Relaxed crystal structures

Hg3(BO3)2 (P-1), relaxed in r2SCAN+rVV10:
{"group": "P-1", "cell": {"a": 5.978, "b": 8.913, "c": 3.635, "alpha": 71.94, "beta": 60.95, "gamma": 84.6}, "sites": [["Hg", "1a", 0, 0, 0], ["Hg", "2i", 0.3338, 0.6732, 0.8753], ["B", "2i", 0.8121, 0.732, 0.918], ["O", "2i", 0.7287, 0.8607, 1.0738], ["O", "2i", 1.0678, 0.7113, 0.669], ["O", "2i", 0.6331, 0.6232, 0.0032]]}
